Relaxed point defects in Tl3IrCl6 (P21/c)

Each is one defect in a periodic cell, named by the atoms that it adds and removes. Nearby atoms may have rearranged, and its site needn't be the most stable one. Unless it was free, the lattice is the bulk crystal's, which may come from another functional.

Hg in place of one Tl atom (Cl36HgIr6Tl17, charge +1), loosely relaxed in r2SCAN+rVV10:
60
Lattice="6.6678 8.0075 0.1363 7.1322 0 10.3984 6.2034 -8.0075 -10.1259" pbc="T T T"
Ir 9.741 -3.848 -9.921
Cl 9.348 -3.752 -7.579
Tl 6.345 -4.692 -7.37
Cl 13.341 0.183 -7.331
Tl 9.904 -0.743 -7.162
Cl 5.307 -2.021 -5.398
Cl 11.912 -2.063 -5.288
Cl 11.093 1.293 -5.095
Ir 13.054 -0.022 -4.987
Cl 15.024 -1.312 -4.884
Ir 6.423 0.006 -4.855
Cl 7.606 -6.03 -4.777
Cl 8.411 -1.23 -4.593
Cl 7.522 2.023 -4.329
Tl 9.927 -3.986 -4.19
Tl 6.538 -3.441 -2.726
Cl 12.715 -0.249 -2.654
Cl 5.942 -0.349 -2.568
Tl 15.911 0.385 -2.608
Tl 9.665 0.776 -2.375
Cl 10.252 3.839 -2.243
Tl 13.71 -3.39 -2.075
Cl 11.215 -5.281 -1.57
Cl 9.398 -2.419 -1.318
Cl 14.758 2.642 -0.245
Cl 8.836 6.098 -0.225
Cl 7.936 2.828 -0.05
Ir 10.061 -4.154 0.128
Cl 15.774 -1.813 0.081
Hg 18.129 0.017 0.073
Ir 9.943 4.041 0.106
Cl 14.897 -5.126 0.228
Cl 5.327 -2.776 0.179
Tl 7.343 -0.388 0.237
Tl 13.235 -0.041 0.361
Cl 5.487 5.44 0.421
Cl 11.018 1.963 0.491
Cl 4.644 2.1 0.548
Cl 12.01 -2.922 0.644
Cl 17.403 2.085 1.634
Cl 8.915 -3.028 1.874
Tl 3.575 -0.565 2.319
Cl 9.622 4.267 2.422
Tl 12.942 3.413 2.632
Tl 6.491 3.415 2.797
Tl 10.599 -0.412 2.995
Cl 7.642 0.567 3.208
Cl 14.057 0.375 3.268
Cl 12.589 6.058 4.625
Tl 9.946 -3.959 4.745
Cl 4.9 1.23 4.929
Cl 11.565 1.242 5.318
Ir 6.892 0.043 5.359
Tl 10.313 4.017 5.368
Cl 8.902 -1.15 5.729
Cl 7.868 2.045 6.159
Cl 12.807 7.381 7.656
Tl 14.166 4.607 7.968
Tl 10.085 0.691 8.232
Cl 11.029 3.935 8.293

Hg in place of one Tl atom (Cl36HgIr6Tl17, atomic moments summing to 0.8 μB), relaxed in r2SCAN+rVV10:
60
Lattice="6.6678 8.0075 0.1363 7.1322 0 10.3984 6.2034 -8.0075 -10.1259" pbc="T T T"
Cl 8.869 -3.577 -7.859
Tl 5.947 -4.71 -7.585
Tl 10.059 -0.651 -7.642
Cl 13.75 0.377 -7.141
Cl 12.103 -2.049 -5.518
Cl 11.085 1.176 -5.251
Tl 9.76 -3.989 -4.982
Ir 13.104 0.003 -4.916
Tl 9.774 4.007 -4.908
Cl 8.458 -1.177 -4.687
Cl 15.121 -1.172 -4.556
Cl 7.438 -5.951 -4.438
Cl 7.44 2.05 -4.398
Cl 5.814 -0.389 -2.764
Cl 12.482 -0.365 -2.67
Tl 6.906 -3.338 -2.487
Tl 9.53 0.63 -2.381
Tl 13.529 -3.334 -2.345
Tl 16.195 0.678 -2.207
Cl 10.595 -4.369 -2.068
Cl 10.662 3.572 -2.009
Cl 8.993 -1.946 -0.423
Cl 9.039 6.034 -0.429
Cl 15.683 -1.955 -0.334
Cl 7.998 2.813 -0.117
Cl 14.653 -5.171 -0.023
Cl 14.643 2.839 -0.002
Tl 6.659 -0.008 0.142
Ir 10.004 -4.001 0.178
Ir 10.015 3.996 0.216
Tl 13.333 0.013 0.254
Cl 5.372 -2.843 0.412
Cl 5.347 5.186 0.4
Cl 12.021 -2.818 0.494
Cl 4.315 1.971 0.71
Cl 10.995 -6.052 0.767
Cl 11.013 1.951 0.871
Cl 9.4 -3.625 2.424
Cl 9.382 4.403 2.443
Tl 3.795 -0.658 2.587
Tl 6.465 3.348 2.716
Tl 10.465 -0.653 2.772
Tl 13.134 3.337 2.901
Cl 7.524 0.381 3.059
Cl 14.189 0.38 3.155
Cl 12.563 -2.06 4.789
Cl 12.556 5.963 4.81
Cl 4.88 1.18 4.939
Cl 11.542 1.168 5.077
Ir 6.893 0.002 5.303
Tl 10.237 3.99 5.344
Ir 13.566 -0.004 5.395
Cl 8.91 -1.174 5.638
Cl 7.895 2.051 5.912
Cl 6.236 -0.382 7.521
Tl 9.957 0.665 8.017
Tl 14.043 4.709 7.965
Cl 11.122 3.593 8.23
Hg 7.165 -0.001 10.367
Ir 10.463 4.011 10.449

Hg in place of one Tl atom (Cl36HgIr6Tl17, charge -1), loosely relaxed in r2SCAN+rVV10:
60
Lattice="6.6678 8.0075 0.1363 7.1322 0 10.3984 6.2034 -8.0075 -10.1259" pbc="T T T"
Hg 12.824 -0.018 -9.96
Cl 8.393 -2.843 -8.347
Tl 10.501 -0.412 -7.587
Cl 13.624 0.37 -6.958
Tl 9.483 -3.996 -5.655
Cl 12.016 -1.999 -5.256
Tl 3.127 -4 -5.069
Cl 11.098 1.213 -4.999
Ir 13.121 0.033 -4.701
Cl 8.371 -1.244 -4.469
Cl 15.117 -1.2 -4.447
Cl 7.502 -5.925 -4.329
Cl 7.388 1.994 -4.088
Cl 5.454 -0.528 -2.928
Tl 13.222 -3.342 -2.573
Tl 6.864 -3.292 -2.437
Cl 12.629 -0.304 -2.41
Cl 10.166 -3.973 -2.314
Tl 16.37 0.864 -2.243
Tl 9.65 0.626 -2.119
Cl 10.387 3.806 -1.953
Tl 7.019 4.641 -2.023
Cl 16.118 -2.307 -1.183
Cl 14.657 -5.124 -0.206
Cl 8.682 -1.807 -0.204
Ir 9.867 -3.865 0.036
Tl 5.973 0.332 -0.007
Cl 14.595 2.837 -0.018
Cl 8.114 2.609 0.14
Ir 3.323 3.98 0.075
Cl 8.901 5.876 0.162
Cl 11.047 -5.874 0.297
Cl 11.887 -2.618 0.291
Cl 5.373 -2.797 0.443
Tl 14.04 -0.339 0.42
Ir 10.115 3.881 0.389
Cl 11.325 1.836 0.596
Cl 5.327 5.067 0.632
Cl 3.872 2.256 1.603
Tl 12.971 -4.661 2.434
Cl 9.579 -3.754 2.375
Tl 10.33 -0.594 2.533
Tl 3.616 -0.881 2.696
Cl 9.821 3.955 2.741
Cl 7.334 0.273 2.85
Tl 13.122 3.32 2.862
Tl 6.759 3.319 3.006
Cl 14.554 0.557 3.322
Cl 12.621 -1.963 4.473
Cl 12.469 5.913 4.802
Cl 4.872 1.197 4.91
Cl 11.634 1.259 4.864
Ir 6.865 -0.047 5.15
Cl 8.888 -1.236 5.432
Ir 13.571 0.012 5.396
Cl 7.989 1.977 5.689
Tl 10.486 3.974 6.096
Cl 6.377 -0.366 7.413
Tl 9.479 0.37 8.047
Cl 11.591 2.796 8.77

One interstitial H atom (Cl36HIr6Tl18, charge +1), loosely relaxed in r2SCAN+rVV10:
61
Lattice="6.6678 8.0075 0.1363 7.1322 0 10.3984 6.2034 -8.0075 -10.1259" pbc="T T T"
Tl 9.954 -0.8 -7.99
Cl 8.951 -3.704 -7.812
Tl 5.967 -4.596 -7.594
Cl 13.654 0.424 -7.068
Cl 11.995 -2.094 -5.593
Cl 5.656 -1.967 -5.611
Cl 10.932 1.106 -5.254
Ir 6.595 0.121 -5.024
H 9.799 0.069 -4.988
Tl 9.691 -4.118 -4.882
Ir 12.966 -0.065 -4.869
Cl 8.654 -1.015 -4.706
Cl 14.996 -1.171 -4.524
Cl 7.233 -6.019 -4.287
Cl 6.037 -0.271 -2.764
Cl 12.253 -0.544 -2.677
Tl 6.916 -3.343 -2.391
Tl 13.554 -3.384 -2.324
Tl 16.194 0.657 -2.199
Cl 10.631 -4.389 -2.025
Tl 9.465 0.811 -1.964
Cl 10.657 3.624 -2.032
Cl 9.036 6.071 -0.472
Cl 8.983 -1.951 -0.398
Cl 15.671 -1.939 -0.214
Cl 7.941 2.866 -0.154
Cl 14.634 -5.169 0.016
Tl 0.085 0.009 -0.032
Cl 14.671 2.829 0.021
Ir 10.015 -3.985 0.21
Tl 13.281 0.053 0.177
Ir 9.979 4.018 0.19
Tl 6.611 -0.051 0.253
Cl 5.343 -2.849 0.401
Cl 5.369 5.15 0.365
Cl 12.022 -2.781 0.529
Cl 4.31 1.923 0.608
Cl 11.049 -6.016 0.817
Cl 10.93 1.949 0.832
Cl 9.395 -3.597 2.447
Cl 9.311 4.42 2.406
Tl 3.71 -0.645 2.616
Tl 6.401 3.334 2.731
Tl 10.498 -0.632 2.773
Tl 13.142 3.398 2.89
Cl 7.591 0.435 3.071
Cl 14.284 0.503 3.116
Cl 12.565 6.004 4.781
Cl 4.874 1.182 4.932
Cl 11.668 1.193 5.089
Tl 10.335 -3.789 5.335
Ir 6.907 0.034 5.287
Tl 10.228 4.011 5.276
Cl 8.935 -1.117 5.64
Cl 7.919 2.067 5.931
Cl 14.701 2.188 5.969
Cl 6.237 -0.362 7.507
Tl 13.996 4.709 7.873
Tl 10.154 0.701 7.954
Cl 11.045 3.688 8.196
Ir 10.463 3.99 10.453

One interstitial H atom (Cl36HIr6Tl18, charge -1), loosely relaxed in r2SCAN+rVV10:
61
Lattice="6.6678 8.0075 0.1363 7.1322 0 10.3984 6.2034 -8.0075 -10.1259" pbc="T T T"
Cl 9.112 -3.898 -7.923
Tl 10.05 -0.74 -7.638
Tl 6.03 -4.665 -7.528
Cl 13.842 0.49 -6.877
Cl 12.021 -2.395 -5.799
Cl 11.088 1.024 -5.148
Cl 8.421 -1.249 -4.955
Tl 9.603 -4.068 -4.919
Ir 13.074 -0.198 -4.764
Cl 7.664 2.041 -4.498
Cl 6.724 -4.51 -4.4
Cl 15.089 -1.334 -4.364
Tl 3.807 -4.01 -4.333
H 13.705 1.081 -4.144
Cl 5.857 -0.382 -2.959
Cl 12.29 -0.775 -2.629
Tl 9.448 0.356 -2.576
Tl 13.548 -3.553 -2.393
Cl 10.377 -4.216 -1.969
Tl 7.052 -3.174 -1.878
Tl 16.383 0.567 -1.931
Cl 11.277 2.872 -1.33
Cl 9.41 5.692 -1.277
Cl 8.133 2.733 -0.317
Cl 15.474 -2.041 -0.194
Cl 14.622 -5.358 -0.055
Tl 6.714 0.01 -0.048
Cl 9.136 -1.944 0.14
Cl 5.285 5.123 0.153
Tl 12.698 0.31 0.269
Cl 4.341 1.828 0.264
Cl 14.783 2.753 0.339
Ir 10.013 4.028 0.296
Tl 7.265 7.576 0.344
Ir 10.173 -4.06 0.372
Cl 12.179 -2.845 0.489
Cl 11.255 -6.165 0.584
Cl 5.209 -2.678 0.81
Cl 10.651 2.403 1.868
Cl 8.716 5.141 1.925
Tl 6.288 3.222 2.511
Cl 9.949 -3.901 2.73
Tl 10.239 -0.657 2.867
Tl 3.88 -0.412 2.876
Cl 7.144 0.005 3.002
Cl 14.237 0.551 2.997
Tl 13.601 3.588 3.201
Cl 12.451 -1.8 4.466
Tl 9.983 4.025 4.594
Cl 11.664 1.382 5.028
Ir 13.619 0.089 5.218
Cl 4.926 1.259 5.217
Cl 12.273 5.954 5.242
Ir 6.866 -0.077 5.346
Cl 8.821 -1.398 5.511
Cl 8.094 1.926 5.55
Cl 6.571 -0.184 7.688
Tl 10.034 0.72 7.712
Tl 13.81 4.554 7.746
Cl 10.756 3.744 7.945
Ir 10.391 3.909 10.281

One interstitial H atom (Cl36HIr6Tl18, atomic moments summing to 0.7 μB), relaxed in r2SCAN+rVV10:
61
Lattice="6.6678 8.0075 0.1363 7.1322 0 10.3984 6.2034 -8.0075 -10.1259" pbc="T T T"
Tl 12.857 -0.053 -9.842
Cl 8.412 -2.913 -8.412
Tl 10.179 -0.386 -7.311
Cl 13.695 0.495 -6.974
H 11.361 -4.158 -6.313
Tl 9.41 -4.049 -5.696
Cl 12.005 -1.907 -5.299
Cl 11.143 1.316 -4.982
Cl 8.437 -1.162 -4.714
Ir 13.129 0.071 -4.728
Cl 15.094 -1.204 -4.482
Cl 7.546 -5.939 -4.254
Cl 7.406 2.011 -4.19
Cl 5.608 -0.595 -2.996
Tl 13.165 -3.408 -2.652
Tl 6.931 -3.358 -2.453
Cl 12.605 -0.319 -2.46
Cl 10.2 -4.106 -2.304
Tl 6.996 4.657 -2.29
Tl 9.627 0.642 -2.181
Tl 16.336 0.784 -2.239
Cl 10.495 3.777 -2.034
Cl 16.074 -2.39 -1.249
Cl 8.747 -1.883 -0.267
Cl 14.715 -5.275 -0.239
Tl 6.056 0.333 -0.117
Cl 8.96 6.033 -0.139
Ir 9.896 -3.933 0.048
Cl 8.097 2.722 -0.009
Cl 14.588 2.815 0.01
Ir 3.358 3.927 0.007
Cl 11.921 -2.696 0.259
Tl 14.016 -0.375 0.331
Ir 10.083 3.982 0.272
Cl 11.033 -5.977 0.41
Cl 5.372 -2.74 0.367
Cl 5.331 5.121 0.535
Cl 11.252 1.953 0.629
Cl 3.975 2.196 1.504
Cl 9.562 -3.731 2.365
Tl 12.947 -4.564 2.52
Tl 10.279 -0.566 2.475
Cl 9.691 4.136 2.604
Tl 3.723 -0.818 2.762
Tl 6.765 3.179 2.815
Tl 13.065 3.454 2.842
Cl 7.142 0.078 2.857
Cl 14.404 0.676 3.193
Cl 12.603 -1.918 4.374
Cl 11.576 1.248 4.912
Cl 4.837 1.154 5.024
Cl 12.387 5.868 5.034
Ir 6.838 -0.08 5.195
Tl 10.284 -3.971 5.292
Cl 8.853 -1.298 5.334
Ir 13.572 0.042 5.297
Cl 8.002 1.954 5.487
Tl 10.337 3.986 6.083
Cl 6.507 -0.254 7.526
Tl 9.804 0.384 7.677
Cl 11.66 2.799 8.687

One interstitial H atom (Cl36HIr6Tl18, charge +1), relaxed in HSE06:
61
Lattice="6.6678 8.0075 0.1363 7.1322 0 10.3984 6.2034 -8.0075 -10.1259" pbc="T T T"
Tl 9.938 -0.784 -7.98
Cl 8.958 -3.691 -7.827
Tl 5.996 -4.579 -7.616
Cl 13.627 0.411 -7.058
Cl 11.985 -2.088 -5.578
Cl 5.649 -1.957 -5.58
Cl 10.923 1.077 -5.246
Ir 6.604 0.121 -5.024
H 9.807 0.069 -4.985
Tl 9.687 -4.123 -4.889
Ir 12.955 -0.07 -4.867
Cl 8.666 -0.987 -4.716
Cl 14.972 -1.17 -4.518
Cl 7.234 -6.035 -4.307
Cl 6.067 -0.259 -2.773
Cl 12.266 -0.53 -2.677
Tl 6.89 -3.353 -2.373
Tl 13.532 -3.399 -2.319
Tl 16.224 0.639 -2.209
Cl 10.619 -4.389 -2.014
Tl 9.478 0.798 -1.963
Cl 10.652 3.61 -2.016
Cl 9.031 6.05 -0.486
Cl 8.977 -1.968 -0.403
Cl 15.657 -1.956 -0.226
Cl 7.962 2.865 -0.154
Cl 14.653 -5.177 0.011
Tl 0.084 0.008 -0.034
Cl 14.691 2.822 0.02
Ir 10.014 -3.983 0.211
Tl 6.616 -0.047 0.25
Tl 13.28 0.056 0.181
Ir 9.981 4.018 0.192
Cl 5.326 -2.84 0.406
Cl 5.345 5.159 0.361
Cl 12 -2.771 0.532
Cl 4.318 1.945 0.61
Cl 11.054 -5.997 0.823
Cl 10.938 1.971 0.851
Cl 9.409 -3.59 2.439
Cl 9.319 4.439 2.393
Tl 3.689 -0.624 2.628
Tl 6.433 3.345 2.715
Tl 10.474 -0.617 2.787
Tl 13.175 3.409 2.882
Cl 7.569 0.423 3.075
Cl 14.269 0.48 3.121
Cl 12.55 6.017 4.796
Cl 4.892 1.185 4.929
Cl 11.693 1.191 5.088
Tl 10.335 -3.789 5.344
Ir 6.906 0.032 5.285
Tl 10.225 4.009 5.272
Cl 8.916 -1.123 5.644
Cl 7.933 2.05 5.911
Cl 14.715 2.176 5.947
Cl 6.256 -0.355 7.499
Tl 10.179 0.683 7.942
Tl 13.959 4.693 7.887
Cl 11.029 3.68 8.203
Ir 10.459 3.994 10.448

One interstitial H atom (Cl36HIr6Tl18, atomic moments summing to 0.9 μB), loosely relaxed in HSE06:
61
Lattice="6.6678 8.0075 0.1363 7.1322 0 10.3984 6.2034 -8.0075 -10.1259" pbc="T T T"
Cl 9.155 -3.82 -7.906
Tl 6.109 -4.578 -7.668
Cl 13.696 0.451 -7.039
Cl 12.031 -2.109 -5.689
Cl 5.532 -1.947 -5.54
Cl 10.929 1.07 -5.344
H 9.915 0.112 -5.137
Ir 6.584 0.096 -5.046
Tl 9.629 -4.063 -4.916
Ir 12.944 -0.092 -4.89
Cl 8.628 -1.058 -4.849
Cl 14.952 -1.17 -4.473
Cl 7.702 2.1 -4.516
Tl 3.418 -3.748 -4.251
Cl 7.167 -6.051 -4.241
Cl 6.141 -0.288 -2.778
Cl 12.156 -0.611 -2.746
Tl 13.583 -3.415 -2.24
Tl 9.288 0.442 -2.054
Tl 16.31 0.621 -2.057
Tl 7.084 -3.435 -2.004
Cl 10.393 -4.196 -1.943
Cl 11.194 2.849 -1.453
Cl 9.431 5.656 -1.405
Cl 8.055 2.836 -0.339
Cl 15.194 -1.537 -0.154
Cl 14.628 -5.268 0.006
Tl 0.676 -0.341 -0.024
Cl 5.207 5.357 0.035
Ir 16.558 -3.948 0.145
Cl 8.946 -2.089 0.153
Tl 6.658 -0.007 0.218
Tl 12.812 0.233 0.198
Ir 10.007 4.034 0.193
Cl 4.451 1.71 0.308
Cl 14.801 2.669 0.308
Ir 10.13 -4.094 0.387
Cl 11.315 -6.118 0.613
Cl 5.283 -2.766 0.582
Cl 12.063 -2.801 0.554
Cl 10.599 2.417 1.789
Cl 8.811 5.213 1.825
Tl 16.902 -0.749 2.196
Tl 6.197 3.44 2.281
Cl 9.889 -3.97 2.73
Tl 3.863 -0.306 2.788
Tl 10.397 -0.757 2.912
Cl 7.409 0.412 3.075
Cl 14.113 0.449 3.075
Tl 13.528 3.524 3.099
Tl 9.951 3.992 4.545
Cl 12.381 6.103 4.961
Cl 4.965 1.362 5.105
Cl 11.713 1.271 5.15
Ir 6.907 0.066 5.333
Cl 8.861 -1.218 5.551
Cl 8.071 2.029 5.854
Cl 6.424 -0.271 7.6
Tl 13.544 4.61 7.655
Tl 10.222 0.881 7.87
Cl 10.594 3.964 7.915

One interstitial H atom (Cl36HIr6Tl18, charge -1), loosely relaxed in HSE06:
61
Lattice="6.6678 8.0075 0.1363 7.1322 0 10.3984 6.2034 -8.0075 -10.1259" pbc="T T T"
Cl 9.127 -3.894 -7.933
Tl 10.035 -0.717 -7.621
Tl 6.049 -4.651 -7.533
Cl 13.811 0.467 -6.89
Cl 12.025 -2.377 -5.768
Cl 11.091 0.999 -5.144
Tl 9.6 -4.054 -4.913
Cl 8.415 -1.226 -4.947
Ir 13.074 -0.197 -4.773
Cl 7.669 2.037 -4.493
Cl 6.725 -4.507 -4.401
Cl 15.08 -1.323 -4.364
Tl 3.829 -4.023 -4.343
H 13.691 1.085 -4.164
Cl 5.888 -0.365 -2.955
Cl 12.33 -0.757 -2.629
Tl 9.48 0.337 -2.579
Tl 13.523 -3.567 -2.384
Cl 10.364 -4.231 -1.955
Tl 7.038 -3.202 -1.86
Tl 16.408 0.52 -1.947
Cl 11.27 2.869 -1.314
Cl 9.405 5.654 -1.292
Cl 8.142 2.731 -0.309
Cl 15.48 -2.051 -0.191
Cl 14.647 -5.354 -0.056
Tl 6.721 0.017 -0.043
Cl 5.268 5.141 0.143
Cl 9.133 -1.964 0.16
Tl 12.716 0.291 0.283
Cl 4.355 1.854 0.256
Cl 14.795 2.745 0.344
Ir 10.009 4.024 0.292
Tl 7.264 7.582 0.326
Ir 10.168 -4.071 0.373
Cl 12.16 -2.862 0.487
Cl 11.242 -6.158 0.585
Cl 5.185 -2.674 0.795
Cl 10.646 2.421 1.869
Cl 8.723 5.14 1.904
Tl 6.286 3.265 2.514
Cl 9.956 -3.907 2.714
Tl 10.21 -0.65 2.881
Tl 3.858 -0.402 2.883
Cl 7.12 0.009 3.006
Cl 14.23 0.56 3.019
Tl 13.623 3.6 3.195
Cl 12.451 -1.773 4.492
Tl 9.975 4.023 4.596
Cl 11.687 1.393 5.034
Ir 13.626 0.101 5.229
Cl 4.936 1.259 5.208
Cl 12.272 5.961 5.239
Ir 6.858 -0.078 5.336
Cl 8.789 -1.402 5.499
Cl 8.091 1.906 5.539
Cl 6.577 -0.183 7.662
Tl 10.063 0.709 7.693
Tl 13.781 4.533 7.736
Cl 10.746 3.742 7.962
Ir 10.397 3.917 10.281

One Ir vacancy (Cl36Ir5Tl18, net moment 1 μB), relaxed in r2SCAN+rVV10:
59
Lattice="-6.6678 8.0075 -0.1363 -19.5391 16.0151 9.8533 0.4644 16.0151 10.2622" pbc="T T T"
Tl -3.449 7.495 2.19
Cl -6.314 7.852 2.219
Cl -3.482 4.269 2.265
Tl -6.494 10.911 2.508
Cl -0.503 6.105 3.576
Cl -1.795 8.976 4.627
Cl -8.708 10.315 4.804
Cl -10.97 14.102 4.876
Ir -6.459 15.806 4.868
Cl -4.864 10.488 5.22
Tl -8.828 12.82 5.156
Tl -2.546 12.158 5.688
Cl -7.4 14.591 6.605
Tl -13.015 12.802 7.141
Tl -10.283 16.474 7.081
Tl -16.243 16.523 7.287
Cl -16.198 19.767 7.48
Cl -13.281 16.019 7.593
Tl -12.978 19.277 7.637
Tl -3.358 16.436 7.754
Cl -10.556 21.219 8.407
Cl -8.365 18.755 8.468
Cl -23.878 21.947 9.36
Cl -17.419 22.154 9.398
Cl -18.192 18.83 9.68
Ir -16.262 20.153 9.79
Cl -20.787 20.958 9.912
Cl -14.254 21.393 9.882
Cl -11.242 18.378 10.033
Cl -15.065 18.149 10.11
Ir -9.507 19.974 10.107
Cl -4.933 18.794 10.186
Ir -2.84 19.873 10.233
Cl -7.769 21.535 10.226
Tl -19.763 23.743 10.383
Cl -1.852 17.79 10.713
Tl -12.271 23.757 10.843
Cl -8.49 18.716 11.806
Cl -10.652 21.207 11.766
Cl -16.498 20.386 12.11
Tl -15.92 23.561 12.153
Tl -20.04 27.545 12.162
Tl -6.078 20.472 12.777
Cl -18.361 25.035 13.123
Tl -8.831 23.668 13.169
Cl -11.774 25.298 13.427
Cl -13.455 22.451 13.606
Tl -16.562 27.761 14.48
Cl -14.792 25.244 14.851
Cl -14.353 29.625 14.977
Cl -23.95 30.685 15.043
Ir -19.441 32.089 15.024
Cl -17.474 30.874 15.393
Cl -25.334 33.555 16.146
Cl -18.731 33.699 16.561
Cl -20.454 30.864 16.748
Tl -18.671 28.43 17.775
Cl -22.152 35.523 17.773
Tl -19.108 32.177 19.375

Pb in place of one Tl atom (Cl36Ir6PbTl17, charge +1), loosely relaxed in r2SCAN+rVV10:
60
Lattice="6.6678 8.0075 0.1363 7.1322 0 10.3984 6.2034 -8.0075 -10.1259" pbc="T T T"
Ir 9.53 -4.009 -10.054
Cl 8.902 -3.56 -7.83
Tl 5.958 -4.581 -7.588
Tl 10.068 -0.678 -7.625
Cl 13.642 0.433 -7.005
Cl 5.53 -1.99 -5.61
Cl 12.007 -2.051 -5.473
Cl 10.98 1.182 -5.069
Tl 9.729 -4.106 -4.944
Ir 6.528 0.026 -4.913
Ir 12.994 -0.013 -4.788
Cl 8.53 -1.166 -4.521
Cl 15.025 -1.176 -4.493
Cl 7.344 -5.999 -4.259
Cl 7.605 1.998 -4.182
Cl 5.845 -0.396 -2.702
Cl 12.303 -0.445 -2.571
Tl 6.887 -3.358 -2.492
Pb 9.63 0.669 -2.513
Tl 13.592 -3.392 -2.309
Tl 16.241 0.671 -2.174
Cl 10.678 -4.385 -2.061
Cl 10.595 3.394 -2.13
Cl 9.027 -1.867 -0.575
Cl 8.967 5.909 -0.562
Cl 15.722 -1.948 -0.312
Cl 7.981 2.634 -0.258
Cl 14.621 -5.158 0.048
Tl 0.051 -0.016 0.008
Cl 14.674 2.883 -0.044
Ir 10.01 -3.92 0.144
Ir 9.965 3.873 0.097
Cl 5.29 -2.917 0.278
Tl 6.562 -0.101 0.264
Tl 13.475 0.008 0.359
Cl 5.374 5.143 0.378
Cl 12.022 -2.737 0.507
Cl 10.989 1.842 0.732
Cl 4.278 1.942 0.738
Cl 10.992 -5.954 0.841
Cl 9.305 -3.461 2.345
Cl 9.364 4.309 2.325
Tl 3.694 -0.679 2.654
Tl 6.436 3.336 2.716
Tl 10.495 -0.56 2.786
Tl 13.075 3.391 2.76
Cl 7.572 0.426 3.072
Cl 14.347 0.486 3.277
Cl 12.583 5.965 4.772
Cl 4.872 1.144 4.933
Cl 11.667 1.233 5.138
Tl 10.246 -3.843 5.203
Ir 6.908 0.006 5.287
Tl 10.216 4.011 5.301
Cl 8.942 -1.132 5.631
Cl 7.899 2.051 5.929
Cl 6.262 -0.397 7.516
Tl 13.95 4.667 7.896
Tl 10.025 0.653 7.977
Cl 11.058 3.576 8.233

Pb in place of one Tl atom (Cl36Ir6PbTl17, atomic moments summing to 0.9 μB), relaxed in r2SCAN+rVV10:
60
Lattice="6.6678 8.0075 0.1363 7.1322 0 10.3984 6.2034 -8.0075 -10.1259" pbc="T T T"
Cl 8.348 -2.845 -8.353
Tl 10.278 -0.479 -7.374
Cl 13.523 0.369 -6.992
Tl 9.467 -4.075 -5.629
Cl 11.957 -2.049 -5.225
Ir 6.511 0.012 -4.908
Cl 11.027 1.24 -4.905
Ir 13.036 0.008 -4.716
Cl 15.041 -1.215 -4.528
Cl 7.447 -5.964 -4.355
Cl 8.473 -1.204 -4.379
Cl 7.414 1.812 -3.655
Cl 5.419 -0.863 -3.012
Tl 13.173 -3.462 -2.524
Cl 12.56 -0.325 -2.42
Cl 10.227 -4.16 -2.282
Tl 7.069 -3.425 -2.281
Pb 9.749 0.729 -2.156
Tl 16.292 0.789 -2.218
Tl 6.989 4.69 -2.218
Cl 10.459 3.712 -2.077
Cl 16.024 -2.307 -1.189
Cl 8.595 -1.199 -0.491
Cl 14.672 -5.174 -0.158
Tl 5.928 0.271 -0.141
Tl 0.13 0.005 0.003
Cl 8.157 2.602 -0.038
Cl 8.99 5.884 -0.037
Ir 9.902 -3.984 0.064
Cl 14.647 2.668 0.072
Cl 11.835 -2.625 0.243
Ir 16.65 -3.984 0.348
Cl 5.421 -2.831 0.349
Ir 10.149 3.863 0.253
Cl 11.305 1.792 0.441
Cl 11.127 -6.33 0.534
Cl 5.304 5.213 0.558
Tl 13.977 -0.358 0.673
Cl 3.917 2.353 1.638
Tl 12.852 -4.619 2.384
Cl 9.487 -3.643 2.354
Tl 10.199 -0.529 2.435
Cl 9.833 3.959 2.601
Tl 3.668 -0.819 2.729
Cl 7.182 0.168 2.828
Tl 13.13 3.447 2.842
Tl 6.779 3.353 2.86
Cl 14.686 0.86 3.554
Cl 12.811 -1.796 4.217
Cl 12.374 5.927 4.93
Cl 4.875 1.224 4.955
Cl 11.687 1.256 5.016
Tl 10.614 -3.759 5.186
Ir 6.848 -0.045 5.156
Cl 8.843 -1.302 5.361
Cl 8.049 1.957 5.536
Tl 10.364 4.04 6.1
Cl 6.456 -0.269 7.47
Tl 9.792 0.426 7.694
Cl 11.605 2.879 8.762

Pb in place of one Tl atom (Cl36Ir6PbTl17, charge -1), relaxed in r2SCAN+rVV10:
60
Lattice="6.6678 8.0075 0.1363 7.1322 0 10.3984 6.2034 -8.0075 -10.1259" pbc="T T T"
Tl 12.899 -0.029 -9.883
Tl 10.194 -0.883 -7.028
Cl 13.44 0.047 -6.971
Tl 9.473 -4.17 -5.928
Tl 4.079 -3.589 -5.392
Ir 6.563 0.018 -4.953
Cl 12.031 -2.095 -4.853
Cl 11.033 1.186 -4.866
Ir 13.085 0.021 -4.652
Cl 7.455 -5.866 -4.581
Cl 15.118 -1.135 -4.455
Cl 8.407 -1.373 -4.432
Cl 5.31 -1.168 -3.341
Cl 7.337 1.549 -3.326
Cl 12.793 0.001 -2.307
Tl 13.174 -3.158 -2.193
Tl 16.225 0.877 -2.208
Tl 7.24 -3.504 -2.132
Pb 9.873 0.832 -2.065
Cl 10.405 3.839 -2.141
Cl 10.35 -4.135 -2.005
Cl 16.155 -2.351 -1.298
Cl 8.464 -1.008 -0.573
Cl 14.754 -5.286 -0.461
Tl 5.841 0.272 -0.472
Cl 8.188 2.628 -0.065
Cl 8.941 5.963 -0.036
Ir 10.137 3.95 0.207
Ir 9.971 -3.695 0.28
Cl 5.395 -2.736 0.328
Cl 11.662 -2.051 0.295
Cl 11.389 1.944 0.354
Cl 14.849 2.803 0.354
Cl 5.305 5.081 0.602
Cl 17.192 0.401 0.684
Tl 14.18 -0.23 0.95
Cl 3.874 2.215 1.495
Tl 11.841 -5.125 1.638
Cl 15.347 -3.052 1.882
Cl 9.375 -3.133 2.489
Tl 10.098 -0.149 2.471
Cl 9.818 3.977 2.556
Tl 3.673 -0.827 2.732
Cl 7.005 0.001 2.798
Tl 6.752 3.218 2.823
Tl 13.172 3.601 2.888
Cl 12.945 -1.46 3.772
Cl 14.939 1.149 3.781
Cl 4.898 1.236 4.98
Cl 11.812 1.393 5.033
Cl 12.294 5.889 5.11
Ir 6.832 -0.093 5.162
Cl 8.814 -1.398 5.375
Cl 8.111 1.876 5.382
Tl 10.172 4.067 6.159
Cl 6.536 -0.153 7.503
Tl 9.804 0.419 7.615
Tl 14.153 4.748 8.066
Cl 11.7 2.905 8.627
Ir 10.462 3.936 10.352
